Relaxed structures: Cmcm CaSO4(001) on P63mc GaN(10-10)

3 cells of CaSO4(001) on 4 of GaN(10-10), with [010] along [1-210]; the film is strained by +3.0% and −0.5% in the plane and −0.4% along its normal. The learned potential PET-MAD placed the film on the substrate, for up to three pairs of terminations. DFT then relaxed up to 6 Å on each side of the interface, with the rest of the substrate held and the rest of the film rigid, and the same atoms of each slab alone.

The interface (18 Ca, 56 Ga, 56 N, 72 O and 18 S atoms), relaxed in r2SCAN+rVV10:
220
Lattice="-6.3647 0 0 -3.1824 -10.3655 0 0 0 53.76" pbc="T T F"
N -6.364 -7.141 7.448
N -3.182 -7.141 7.448
N -6.364 -1.958 7.448
N -3.182 -1.958 7.448
Ga -6.366 -5.351 7.712
Ga -3.184 -5.351 7.712
Ga -6.366 -0.168 7.712
Ga -3.184 -0.168 7.712
N -7.957 -9.707 8.326
N -4.774 -9.707 8.326
Ga -7.954 -7.76 8.252
Ga -4.772 -7.76 8.252
N -4.774 -4.525 8.326
N -1.592 -4.525 8.326
Ga -4.772 -2.578 8.252
Ga -1.59 -2.578 8.252
N -7.955 -7.143 10.173
N -4.773 -7.143 10.173
Ga -7.957 -5.203 10.227
Ga -4.774 -5.203 10.227
N -4.773 -1.96 10.173
N -1.59 -1.96 10.173
Ga -4.775 -0.02 10.227
Ga -1.592 -0.02 10.227
N -6.367 -9.719 11.09
N -3.184 -9.719 11.09
Ga -6.364 -7.76 11.08
Ga -3.181 -7.76 11.08
N -6.367 -4.537 11.09
N -3.184 -4.537 11.09
Ga -6.364 -2.577 11.08
Ga -3.181 -2.577 11.08
N -6.365 -7.135 12.929
N -3.182 -7.135 12.929
Ga -6.365 -5.183 12.929
Ga -3.182 -5.183 12.929
N -6.365 -1.953 12.929
N -3.182 -1.953 12.929
Ga -3.182 0 12.929
Ga 0 0 12.929
N -7.956 -9.727 13.848
N -4.774 -9.727 13.848
Ga -7.956 -7.774 13.848
Ga -4.774 -7.774 13.848
N -4.774 -4.544 13.848
N -1.591 -4.544 13.848
Ga -4.774 -2.592 13.848
Ga -1.591 -2.592 13.848
N -7.956 -7.135 15.685
N -4.774 -7.135 15.685
Ga -4.774 -5.183 15.685
Ga -1.591 -5.183 15.685
N -4.774 -1.953 15.685
N -1.591 -1.953 15.685
Ga -4.774 0 15.685
Ga -1.591 0 15.685
N -6.365 -9.727 16.604
N -3.182 -9.727 16.604
Ga -6.365 -7.774 16.604
Ga -3.182 -7.774 16.604
N -6.365 -4.544 16.604
N -3.182 -4.544 16.604
Ga -6.365 -2.592 16.604
Ga -3.182 -2.592 16.604
N -6.365 -7.135 18.441
N -3.182 -7.135 18.441
Ga -6.365 -5.183 18.441
Ga -3.182 -5.183 18.441
N -6.365 -1.953 18.441
N -3.182 -1.953 18.441
Ga -3.182 0 18.441
Ga 0 0 18.441
N -7.956 -9.727 19.36
N -4.774 -9.727 19.36
Ga -7.956 -7.774 19.36
Ga -4.774 -7.774 19.36
N -4.774 -4.544 19.36
N -1.591 -4.544 19.36
Ga -4.774 -2.592 19.36
Ga -1.591 -2.592 19.36
Ga -4.771 -10.363 21.187
Ga -7.959 -10.347 21.223
N -7.968 -7.136 21.209
N -4.778 -7.118 21.181
Ga -4.776 -5.164 21.202
Ga -1.59 -5.174 21.221
N -1.59 -1.951 21.189
N -4.772 -1.943 21.21
N -6.337 -9.732 22.095
N -3.21 -9.733 22.112
Ga -6.352 -7.79 22.061
Ga -3.215 -7.793 22.077
N -6.354 -4.542 22.123
N -3.193 -4.546 22.116
Ga -6.378 -2.603 22.078
Ga -3.167 -2.606 22.077
N -6.335 -7.108 23.918
Ga -6.319 -10.345 23.998
Ga -3.215 -10.342 24.034
N -3.257 -7.114 23.968
Ga -6.34 -5.163 24.042
Ga -3.203 -5.165 24.027
N -6.408 -1.93 23.967
N -3.128 -1.933 23.967
Ga -7.968 -7.881 24.471
Ga -4.771 -2.672 24.513
N -7.939 -9.665 24.626
Ga -1.582 -2.805 24.746
Ga -4.816 -7.889 24.774
N -1.595 -4.647 24.814
N -4.76 -4.454 24.921
N -4.78 -9.751 24.981
O -5.264 -7.026 26.58
O -1.664 -2.555 26.755
O -5.755 -0.182 26.959
Ca -4.773 -10.349 27.417
O -6.966 -9.167 27.532
O -6.776 -4.572 27.565
O -3.687 -1.184 27.645
O -3.475 -5.781 27.727
O -3.527 -8.155 27.842
S -4.371 -6.958 27.789
Ca -7.537 -6.854 27.838
Ca -4.288 -3.522 27.799
S -4.612 -0.019 27.841
S -1.013 -3.274 27.921
O -6.328 -2.395 28.411
O -5.307 -6.859 28.927
O -2.111 -3.479 28.897
O -8.222 -10.29 29.228
O -1.552 -0.111 30.042
O -7.843 -7.038 30.076
O -4.592 -3.66 30.093
O -6.408 -4.82 31.226
S -5.523 -3.632 31.248
O -6.407 -2.449 31.247
O -6.43 -9.298 31.347
O -3.272 -8.211 31.253
Ca -5.579 -7.08 31.283
S -2.369 -7.042 31.266
O -3.219 -5.835 31.273
Ca -2.388 -3.557 31.271
O -3.268 -1.325 31.287
Ca -5.652 -0.159 31.311
S -2.389 -0.133 31.262
O -7.833 -7.08 32.439
O -4.651 -3.625 32.439
O -1.468 -0.17 32.439
O -5.215 -7.065 33.557
O -2.033 -3.61 33.557
O -5.215 -0.155 33.557
O -6.632 -9.31 34.732
O -3.448 -8.243 34.733
Ca -7.477 -7.052 34.733
S -4.321 -7.052 34.733
O -3.449 -5.855 34.732
O -6.631 -4.788 34.733
Ca -4.294 -3.596 34.733
S -1.139 -3.596 34.733
O -6.632 -2.4 34.732
O -3.448 -1.333 34.733
S -4.321 -0.141 34.733
Ca -1.112 -0.141 34.733
O -5.213 -7.065 35.911
O -2.031 -3.61 35.911
O -5.213 -0.155 35.911
O -7.835 -7.083 37.027
O -4.652 -3.628 37.027
O -1.47 -0.173 37.027
O -6.419 -9.36 38.205
O -3.233 -8.292 38.206
Ca -5.573 -7.098 38.205
S -2.362 -7.095 38.204
O -3.236 -5.905 38.205
O -6.415 -4.837 38.206
S -5.544 -3.64 38.204
Ca -2.391 -3.643 38.205
O -6.419 -2.45 38.205
O -3.233 -1.381 38.206
Ca -5.573 -0.188 38.205
S -2.362 -0.185 38.204
O -7.833 -7.08 39.381
O -4.651 -3.625 39.381
O -1.468 -0.17 39.381
O -5.215 -7.065 40.499
O -2.033 -3.61 40.499
O -5.215 -0.155 40.499
O -6.62 -9.332 41.669
O -3.439 -8.257 41.667
Ca -7.473 -7.068 41.679
S -4.314 -7.067 41.673
O -3.438 -5.877 41.669
O -6.621 -4.802 41.667
Ca -4.291 -3.613 41.679
S -1.131 -3.611 41.673
O -6.62 -2.422 41.669
O -3.439 -1.347 41.667
S -4.314 -0.156 41.673
Ca -1.109 -0.158 41.679
O -5.2 -7.067 42.86
O -2.018 -3.612 42.86
O -5.2 -0.157 42.86
O -7.836 -7.071 43.95
O -4.654 -3.616 43.95
O -1.472 -0.161 43.95
Ca -5.592 -7.074 45.112
Ca -2.41 -3.619 45.112
Ca -5.592 -0.164 45.112
O -6.376 -9.343 45.215
O -3.192 -8.259 45.216
S -2.293 -7.072 45.196
O -3.194 -5.888 45.215
O -6.374 -4.803 45.216
S -5.475 -3.617 45.196
O -6.376 -2.433 45.215
O -3.192 -1.348 45.216
S -2.293 -0.162 45.196
O -7.721 -7.071 46.321
O -4.539 -3.616 46.321
O -1.357 -0.161 46.321

The strained slab of Cmcm CaSO4(001) alone (18 Ca, 72 O and 18 S atoms), relaxed in r2SCAN+rVV10:
108
Lattice="-6.3647 0 0 -3.1824 -10.3655 0 0 0 33.6" pbc="T T F"
O -5.349 -7.081 6.949
O -2.167 -3.626 6.95
O -5.349 -0.171 6.949
O -6.696 -9.35 8.058
O -3.514 -8.266 8.059
S -4.416 -7.081 8.075
O -3.514 -5.895 8.058
O -6.696 -4.811 8.059
S -1.233 -3.625 8.076
O -6.696 -2.439 8.058
O -3.514 -1.356 8.059
S -4.415 -0.17 8.075
Ca -7.482 -7.08 8.158
Ca -4.299 -3.625 8.158
Ca -1.117 -0.17 8.158
O -5.24 -7.08 9.319
O -2.057 -3.625 9.319
O -5.239 -0.17 9.319
O -7.854 -7.075 10.41
O -4.671 -3.62 10.41
O -1.488 -0.165 10.41
O -6.437 -9.338 11.596
O -3.256 -8.264 11.597
Ca -5.585 -7.073 11.594
S -2.38 -7.074 11.595
O -3.255 -5.883 11.596
O -6.439 -4.809 11.598
S -5.562 -3.619 11.595
Ca -2.402 -3.618 11.594
O -6.437 -2.428 11.596
O -3.256 -1.354 11.598
Ca -5.584 -0.163 11.594
S -2.379 -0.164 11.595
O -7.845 -7.074 12.77
O -4.663 -3.619 12.77
O -1.481 -0.164 12.77
O -5.228 -7.059 13.889
O -2.046 -3.604 13.889
O -5.228 -0.149 13.889
O -6.644 -9.305 15.063
O -3.461 -8.237 15.064
Ca -7.489 -7.046 15.064
S -4.334 -7.046 15.065
O -3.462 -5.849 15.063
O -6.643 -4.782 15.064
Ca -4.307 -3.59 15.064
S -1.151 -3.591 15.065
O -6.644 -2.394 15.063
O -3.461 -1.327 15.064
S -4.334 -0.136 15.065
Ca -1.124 -0.135 15.064
O -5.226 -7.059 16.242
O -2.043 -3.604 16.242
O -5.226 -0.149 16.242
O -7.847 -7.077 17.358
O -4.665 -3.622 17.358
O -1.483 -0.167 17.358
O -6.431 -9.354 18.536
O -3.245 -8.286 18.537
Ca -5.585 -7.092 18.536
S -2.374 -7.089 18.535
O -3.249 -5.899 18.536
O -6.428 -4.831 18.537
S -5.557 -3.634 18.535
Ca -2.403 -3.637 18.536
O -6.431 -2.444 18.536
O -3.245 -1.376 18.537
Ca -5.586 -0.182 18.536
S -2.374 -0.179 18.535
O -7.845 -7.074 19.712
O -4.663 -3.619 19.712
O -1.481 -0.164 19.712
O -5.228 -7.059 20.83
O -2.046 -3.604 20.83
O -5.228 -0.149 20.83
O -6.633 -9.326 22
O -3.451 -8.251 21.998
Ca -7.486 -7.062 22.01
S -4.326 -7.061 22.004
O -3.45 -5.871 22
O -6.634 -4.796 21.998
Ca -4.303 -3.607 22.01
S -1.144 -3.606 22.004
O -6.633 -2.416 22
O -3.451 -1.341 21.998
S -4.326 -0.15 22.004
Ca -1.121 -0.152 22.01
O -5.213 -7.061 23.192
O -2.03 -3.606 23.192
O -5.213 -0.151 23.192
O -7.849 -7.065 24.281
O -4.666 -3.61 24.281
O -1.484 -0.155 24.281
Ca -5.605 -7.068 25.444
Ca -2.422 -3.613 25.444
Ca -5.605 -0.158 25.444
O -6.389 -9.337 25.546
O -3.204 -8.253 25.547
S -2.305 -7.067 25.528
O -3.206 -5.882 25.546
O -6.386 -4.798 25.547
S -5.488 -3.611 25.528
O -6.389 -2.427 25.546
O -3.204 -1.342 25.547
S -2.305 -0.156 25.528
O -7.734 -7.065 26.652
O -4.551 -3.61 26.652
O -1.369 -0.155 26.652
